Relaxed crystal structures

Cs2CoO3 (C2/m), relaxed in HSE06:
{"group": "C2/m", "cell": {"a": 12.188, "b": 6.396, "c": 8.63, "beta": 126.82}, "sites": [["Cs", "4i", 0.8092, 0, 0.196], ["Cs", "4i", 0.5677, 0, 0.3396], ["Co", "4i", 0.1135, 0, 0.1723], ["O", "4i", 0.2737, 0, 0.221], ["O", "4i", 0.1174, 0, 0.3761], ["O", "4g", 0, 0.2122, 0]]}

Cs3CoO4 (C2/m), relaxed in r2SCAN+U:
{"group": "C2/m", "cell": {"a": 11.863, "b": 6.349, "c": 10.209, "beta": 90.71}, "sites": [["Cs", "4i", 0.7314, 0, 0.1108], ["Cs", "4i", 0.4248, 0, 0.2216], ["Cs", "4i", 0.142, 0, 0.4428], ["Co", "4i", 0.0381, 0, 0.1209], ["O", "4i", 0.1845, 0, 0.1638], ["O", "4i", 0.9518, 0, 0.2617], ["O", "4g", 0, 0.2191, 0], ["O", "4h", 0, 0.3953, 0.5]]}

Cs5Co2O6(O2) (C2/m), relaxed in r2SCAN+U:
{"group": "C2/m", "cell": {"a": 12.025, "b": 6.128, "c": 9.786, "beta": 106.86}, "sites": [["Cs", "4i", 0.3144, 0, 0.1315], ["Cs", "4i", 0.6544, 0, 0.2788], ["Cs", "2c", 0, 0, 0.5], ["Co", "4i", -0.006, 0, 0.1277], ["O", "4i", 0.8634, 0, 0.1724], ["O", "4i", 0.1187, 0, 0.2725], ["O", "4g", 0, 0.2243, 0], ["O", "4i", 0.4499, 0, 0.4481]]}

Cs5Co2O6(O3) (P1), relaxed in r2SCAN+U:
{"group": "P1", "cell": {"a": 6.231, "b": 6.665, "c": 10.058, "alpha": 75.31, "beta": 89.74, "gamma": 64.17}, "sites": [["Cs", "1a", 0, 0, 0], ["Cs", "1a", 0.0934, 0.8867, 0.6207], ["Cs", "1a", 0.3295, 0.2998, 0.1407], ["Cs", "1a", 0.4396, 0.212, 0.7365], ["Cs", "1a", 0.7392, 0.5952, 0.3867], ["Co", "1a", 0.6835, 0.6254, 0.0083], ["Co", "1a", 0.7451, 0.5806, 0.7524], ["O", "1a", 0.1804, 0.8854, 0.3163], ["O", "1a", 0.2012, 0.6808, 0.3075], ["O", "1a", 0.2822, 0.5089, 0.4282], ["O", "1a", 0.5353, 0.5463, 0.8793], ["O", "1a", 0.5931, 0.8746, 0.0557], ["O", "1a", 0.6026, 0.8226, 0.6094], ["O", "1a", 0.7452, 0.4009, 0.1497], ["O", "1a", 0.9001, 0.6507, 0.8783], ["O", "1a", 0.9138, 0.3225, 0.7068]]}

Cs5Co2O6(O2) (Immm), relaxed in r2SCAN+U:
{"group": "Immm", "cell": {"a": 10, "b": 7.291, "c": 10.543}, "sites": [["Cs", "8m", 0.2288, 0, 0.3202], ["Cs", "2b", 0, 0.5, 0.5], ["Co", "4e", 0.1273, 0, 0], ["O", "8n", 0.2287, 0.195, 0], ["O", "4i", 0, 0, 0.1301], ["O", "4h", 0, 0.0915, 0.5]]}

Cs5Co2O6(O2) (C2/m), relaxed in r2SCAN+U:
{"group": "C2/m", "cell": {"a": 14.308, "b": 6.277, "c": 7.83, "beta": 106.3}, "sites": [["Cs", "4i", 0.7023, 0, 0.3322], ["Cs", "4i", 0.6368, 0, 0.8493], ["Cs", "2c", 0, 0, 0.5], ["Co", "4i", 0.0934, 0, 0.0519], ["O", "4i", 0.1655, 0, 0.2744], ["O", "4i", 0.1583, 0, 0.8924], ["O", "4g", 0, 0.216, 0], ["O", "4i", 0.5374, 0, 0.4658]]}
